Relaxed surfaces of Ra2Ba2CuAsS3 (P63/mmc)

Miller indices refer to the conventional cell with roughly a = 4.5 Å, c = 32.2 Å. A slab's termination, or an adsorbate's site, needn't be the most stable one. Unless it was free, the lattice is the bulk crystal's, which may come from another functional.

A (1 1 -2 16) slab (14 As, 28 Ba, 14 Cu, 28 Ra and 42 S atoms), relaxed in r2SCAN with the first 54 atoms held:
126
Lattice="7.8261 0 0 0 48.4463 0 0 0 25.2984" pbc="T T F"
Ba 0 11.236 10.968
Ba 0 35.459 10.968
S 3.913 2.31 11.145
Ra 5.217 5.31 11.114
S 6.522 8.313 11.086
As 1.304 14.421 11.145
Cu 6.522 14.421 11.145
S 3.913 26.533 11.145
Ra 2.609 29.533 11.114
S 1.304 32.536 11.086
Cu 1.304 38.644 11.145
As 6.522 38.644 11.145
S 6.522 20.53 11.204
Ra 5.217 23.533 11.176
S 1.304 44.753 11.204
Ra 2.609 47.756 11.176
Ba 0 17.607 11.322
Ba 0 41.83 11.322
Ba 3.913 9.55 12.473
Ba 3.913 33.773 12.473
S 0 0.624 12.649
Ra 1.304 3.624 12.618
S 2.609 6.627 12.59
Cu 2.609 12.736 12.649
As 5.217 12.736 12.649
S 0 24.847 12.649
Ra 6.522 27.847 12.618
S 5.217 30.85 12.59
As 2.609 36.959 12.649
Cu 5.217 36.959 12.649
S 2.609 18.844 12.708
Ra 1.304 21.847 12.68
S 5.217 43.067 12.708
Ra 6.522 46.07 12.68
Ba 3.913 15.921 12.826
Ba 3.913 40.144 12.826
Ba 0 7.864 13.977
Ba 0 32.088 13.977
Ra 5.217 1.939 14.122
S 6.522 4.941 14.094
Ra 2.609 26.162 14.122
S 1.304 29.164 14.094
As 1.304 11.05 14.153
Cu 6.522 11.05 14.153
S 6.522 17.159 14.213
Ra 5.217 20.161 14.184
S 3.913 23.162 14.153
Cu 1.304 35.273 14.153
As 6.522 35.273 14.153
S 1.304 41.382 14.213
Ra 2.609 44.384 14.184
S 3.913 47.385 14.153
Ba 0 14.235 14.33
Ba 0 38.459 14.33
Ba 7.723 14.507 8.072
Ba 0.103 38.73 8.072
Ra 5.106 8.83 8.22
S 6.409 11.758 8.23
Ra 2.72 33.053 8.22
S 1.417 35.981 8.23
Ra 2.515 2.884 8.284
S 3.832 5.854 8.277
As 1.21 17.767 8.262
Ra 5.311 27.107 8.284
S 3.994 30.077 8.277
As 6.616 41.991 8.262
Ba 0.037 21.127 8.446
S 6.599 24.055 8.357
Ba 7.789 45.35 8.446
S 1.227 48.278 8.357
Cu 6.75 17.334 8.551
Cu 1.076 41.557 8.551
S 2.648 10.007 9.639
Ba 3.92 12.9 9.562
Cu 2.516 16.082 9.603
S 5.178 34.23 9.639
Ba 3.906 37.123 9.562
Cu 5.31 40.305 9.603
Ra 6.547 1.027 9.717
S 0.048 4.02 9.68
Ra 1.325 7.037 9.671
As 5.104 16.036 9.667
S 2.532 22.173 9.741
Ra 1.279 25.25 9.717
S 7.778 28.243 9.68
Ra 6.501 31.26 9.671
As 2.722 40.259 9.667
S 5.294 46.396 9.741
Ba 3.8 19.235 9.794
Ba 4.026 43.459 9.794
Ba 3.8 6.236 15.504
Ba 4.026 30.459 15.504
Ra 1.279 0.221 15.581
S 2.532 3.298 15.557
As 5.104 9.435 15.632
Ra 1.325 18.434 15.628
S 0.048 21.451 15.619
Ra 6.547 24.445 15.581
S 5.294 27.521 15.557
As 2.722 33.658 15.632
Ra 6.501 42.658 15.628
S 7.778 45.674 15.619
Cu 2.516 9.39 15.696
Ba 3.92 12.571 15.736
S 2.648 15.464 15.659
Cu 5.31 33.613 15.696
Ba 3.906 36.794 15.736
S 5.178 39.687 15.659
Cu 6.75 8.137 16.747
Cu 1.076 32.36 16.747
S 6.599 1.417 16.942
Ba 0.037 4.344 16.853
S 1.227 25.64 16.942
Ba 7.789 28.567 16.853
As 1.21 7.704 17.036
S 3.832 19.618 17.021
Ra 2.515 22.587 17.014
As 6.616 31.927 17.036
S 3.994 43.841 17.021
Ra 5.311 46.811 17.014
S 6.409 13.713 17.069
Ra 5.106 16.642 17.079
S 1.417 37.937 17.069
Ra 2.72 40.865 17.079
Ba 7.723 10.965 17.227
Ba 0.103 35.188 17.227

A (11-28) slab (12 As, 24 Ba, 12 Cu, 24 Ra and 36 S atoms), relaxed in r2SCAN:
108
Lattice="7.8261 0 0 0 36.9741 0 0 0 27.7858" pbc="T T F"
Ra 2.985 1.832 7.9
Ra 4.841 20.319 7.9
Ba 7.523 11.006 8.388
Ba 0.303 29.493 8.388
S 3.841 17.644 8.799
S 3.985 36.131 8.799
S 5.355 3.295 8.899
S 2.471 21.782 8.899
S 5.167 12.592 9.112
S 2.659 31.079 9.112
As 6.55 8.232 9.368
As 1.276 26.719 9.368
Cu 1.017 7.936 9.782
Ra 2.812 14.709 9.799
Cu 6.809 26.423 9.782
Ra 5.014 33.196 9.799
Ra 6.601 0.543 9.868
Ba 7.616 5.112 9.856
Ra 1.225 19.03 9.868
Ba 0.21 23.599 9.856
Ba 3.907 10.039 10.279
Ba 3.919 28.526 10.279
S 1.406 2.4 10.529
S 6.42 20.887 10.529
S 1.306 11.797 10.842
S 6.521 30.284 10.842
S 0.158 16.233 10.976
S 7.668 34.72 10.976
Cu 5.242 7.077 11.136
Cu 2.584 25.564 11.136
As 2.664 7.071 11.194
As 5.162 25.558 11.194
Ba 3.941 4.012 11.657
Ra 5.277 17.925 11.67
Ba 3.885 22.499 11.657
Ra 2.55 36.412 11.67
Ra 6.556 13.513 11.878
Ra 1.27 32 11.878
Ba 7.788 9.111 12.39
Ba 0.038 27.598 12.39
S 5.268 1.182 12.653
S 2.558 19.669 12.653
S 3.931 15.191 12.774
S 3.895 33.678 12.774
As 6.542 5.918 12.974
Cu 1.298 5.96 12.966
As 1.284 24.405 12.974
Cu 6.528 24.447 12.966
S 5.185 10.664 13.132
S 2.641 29.151 13.132
Ba 0.026 2.855 13.614
Ba 7.8 21.342 13.614
Ra 2.581 12.418 13.92
Ra 1.332 16.826 13.866
Ra 5.245 30.905 13.92
Ra 6.494 35.313 13.866
Ba 3.939 7.902 14.172
Ba 3.887 26.389 14.172
S 1.272 0.093 14.654
S 6.554 18.58 14.654
As 2.629 4.839 14.812
Cu 5.211 4.796 14.82
Cu 2.615 23.283 14.82
As 5.197 23.326 14.812
S 7.808 14.053 15.012
S 0.018 32.54 15.012
S 1.355 9.575 15.133
S 6.471 28.062 15.133
Ba 3.875 1.646 15.396
Ba 3.951 20.133 15.396
Ra 5.183 15.73 15.908
Ra 2.643 34.217 15.908
Ba 0.028 6.744 16.129
Ra 6.463 11.319 16.116
Ba 7.798 25.231 16.129
Ra 1.363 29.806 16.116
Cu 1.329 3.68 16.65
As 6.577 3.686 16.592
As 1.249 22.173 16.592
Cu 6.497 22.167 16.65
S 3.755 13.011 16.81
S 4.071 31.498 16.81
S 2.608 17.447 16.943
S 5.219 35.934 16.943
S 5.319 8.357 17.257
S 2.507 26.844 17.257
Ba 7.82 0.717 17.507
Ba 0.006 19.204 17.507
Ba 3.703 5.644 17.93
Ra 2.688 10.214 17.918
Ba 4.123 24.131 17.93
Ra 5.138 28.701 17.918
Cu 4.93 2.821 18.004
Ra 1.101 14.534 17.987
Cu 2.896 21.308 18.004
Ra 6.725 33.021 17.987
As 2.637 2.524 18.418
As 5.189 21.011 18.418
S 6.572 16.652 18.674
S 1.254 35.139 18.674
S 1.442 7.462 18.887
S 6.384 25.949 18.887
S 0.072 11.599 18.987
S 7.754 30.087 18.987
Ba 4.216 18.238 19.398
Ba 3.61 36.725 19.398
Ra 6.898 8.924 19.885
Ra 0.928 27.411 19.885

A (10-16) slab (8 As, 16 Ba, 8 Cu, 16 Ra and 24 S atoms), relaxed in r2SCAN with the first 32 atoms held:
72
Lattice="4.5184 0 0 0 39.8956 0 0 0 27.9541" pbc="T T F"
Cu 2.259 14.186 11.868
As 0 34.134 11.868
Ba 0 16.775 12.139
Ba 2.259 36.723 12.139
S 0 38.993 12.178
Ra 2.259 1.464 12.288
S 0 3.828 12.395
S 2.259 23.776 12.395
Ra 2.259 6.192 12.503
S 0 8.559 12.612
Ba 2.259 10.829 12.651
Ba 0 30.777 12.651
As 0 13.418 12.922
Cu 2.259 33.366 12.922
Ra 2.259 20.644 13.342
S 0 27.739 13.667
S 2.259 17.51 14.287
Ra 0 24.605 14.612
Cu 0 11.883 15.032
As 2.259 31.831 15.032
Ba 2.259 14.472 15.303
Ba 0 34.42 15.303
S 2.259 36.69 15.342
Ra 0 39.057 15.451
S 2.259 1.525 15.559
S 0 21.473 15.559
Ra 0 3.889 15.666
S 2.259 6.256 15.776
Ba 0 8.527 15.815
Ba 2.259 28.474 15.815
As 2.259 11.115 16.086
Cu 0 31.063 16.086
S 2.259 21.828 8.164
Ra 0 29.122 8.319
As 2.259 36.551 8.889
Ba 0 39.079 8.966
S 2.259 1.478 9.055
Ra 0 3.804 9.128
Ba 2.259 19.18 9.068
S 2.259 6.173 9.242
Cu 0 15.961 9.157
Ra 0 8.444 9.337
S 0 26.469 9.301
S 2.259 10.788 9.476
Ba 0 12.884 9.526
Cu 0 35.872 9.635
As 2.259 15.526 9.747
Ra 0 23.118 9.74
Ba 2.259 33.455 9.653
S 2.259 30.251 10.116
S 0 19.672 11.098
Ra 2.259 26.762 11.456
Ra 0 18.488 16.498
S 2.259 25.577 16.856
S 0 14.998 17.838
Ra 2.259 22.131 18.214
As 0 29.723 18.207
Cu 2.259 9.377 18.319
Ba 0 11.794 18.302
Ba 2.259 32.365 18.428
S 0 34.461 18.478
Ra 2.259 36.805 18.617
S 2.259 18.781 18.653
S 0 39.076 18.712
Ra 2.259 1.55 18.826
Cu 2.259 29.288 18.797
S 0 3.875 18.899
Ba 0 26.069 18.886
Ba 2.259 6.17 18.988
As 0 8.698 19.065
Ra 2.259 16.127 19.635
S 0 23.421 19.79

A (11-20) slab (10 As, 20 Ba, 10 Cu, 20 Ra and 30 S atoms), relaxed in r2SCAN with the first 18 atoms held:
90
Lattice="7.8261 0 0 0 32.2556 0 0 0 24.9568" pbc="T T F"
S 0 0 12.478
Ra 2.609 1.975 12.478
S 5.217 3.953 12.478
Ba 0 5.811 12.478
As 2.609 8.064 12.478
Cu 5.217 8.064 12.478
Ba 0 10.317 12.478
S 5.217 12.175 12.478
Ra 2.609 14.153 12.478
S 0 16.128 12.478
Ra 5.217 18.102 12.478
S 2.609 20.08 12.478
Ba 0 21.939 12.478
Cu 2.609 24.192 12.478
As 5.217 24.192 12.478
Ba 0 26.444 12.478
S 2.609 28.303 12.478
Ra 5.217 30.281 12.478
S 0 0 7.934
Ra 2.564 1.974 7.913
Ra 2.564 14.153 7.913
S 0 16.128 7.934
Ra 5.262 18.102 7.913
Ra 5.262 30.281 7.913
S 5.139 3.927 8.068
Ba 7.58 5.841 8.129
As 2.338 8.064 8.141
Ba 7.58 10.287 8.129
S 5.139 12.201 8.068
S 2.687 20.055 8.068
Ba 0.246 21.969 8.129
As 5.489 24.192 8.141
Ba 0.246 26.414 8.129
S 2.687 28.329 8.068
Cu 4.653 8.064 8.626
Cu 3.173 24.192 8.626
S 3.913 0 10.052
Ra 6.508 1.92 10.099
S 1.25 3.875 10.1
S 1.25 12.253 10.1
Ra 6.508 14.208 10.099
S 3.913 16.128 10.052
Ra 1.318 18.048 10.099
S 6.576 20.002 10.1
S 6.576 28.381 10.1
Ra 1.318 30.336 10.099
Ba 3.816 5.657 10.23
Ba 3.816 10.47 10.23
Ba 4.01 21.785 10.23
Ba 4.01 26.598 10.23
Cu 1.392 8.064 10.334
As 6.437 8.064 10.298
As 1.389 24.192 10.298
Cu 6.434 24.192 10.334
Cu 1.392 8.064 14.623
Cu 6.434 24.192 14.623
Ba 3.816 5.657 14.727
As 6.437 8.064 14.659
Ba 3.816 10.47 14.727
Ba 4.01 21.785 14.727
As 1.389 24.192 14.659
Ba 4.01 26.598 14.727
S 3.913 0 14.904
Ra 6.508 1.92 14.857
S 1.25 3.875 14.857
S 1.25 12.253 14.857
Ra 6.508 14.208 14.857
S 3.913 16.128 14.904
Ra 1.318 18.048 14.857
S 6.576 20.002 14.857
S 6.576 28.381 14.857
Ra 1.318 30.336 14.857
Cu 4.653 8.064 16.33
Cu 3.173 24.192 16.33
Ba 7.58 5.841 16.828
As 2.338 8.064 16.815
Ba 7.58 10.287 16.828
Ba 0.246 21.969 16.828
As 5.489 24.192 16.815
Ba 0.246 26.414 16.828
S 5.139 3.927 16.889
S 5.139 12.201 16.889
S 2.687 20.055 16.889
S 2.687 28.329 16.889
S 0 0 17.023
Ra 2.564 1.974 17.043
Ra 2.564 14.153 17.043
S 0 16.128 17.023
Ra 5.262 18.102 17.043
Ra 5.262 30.281 17.043
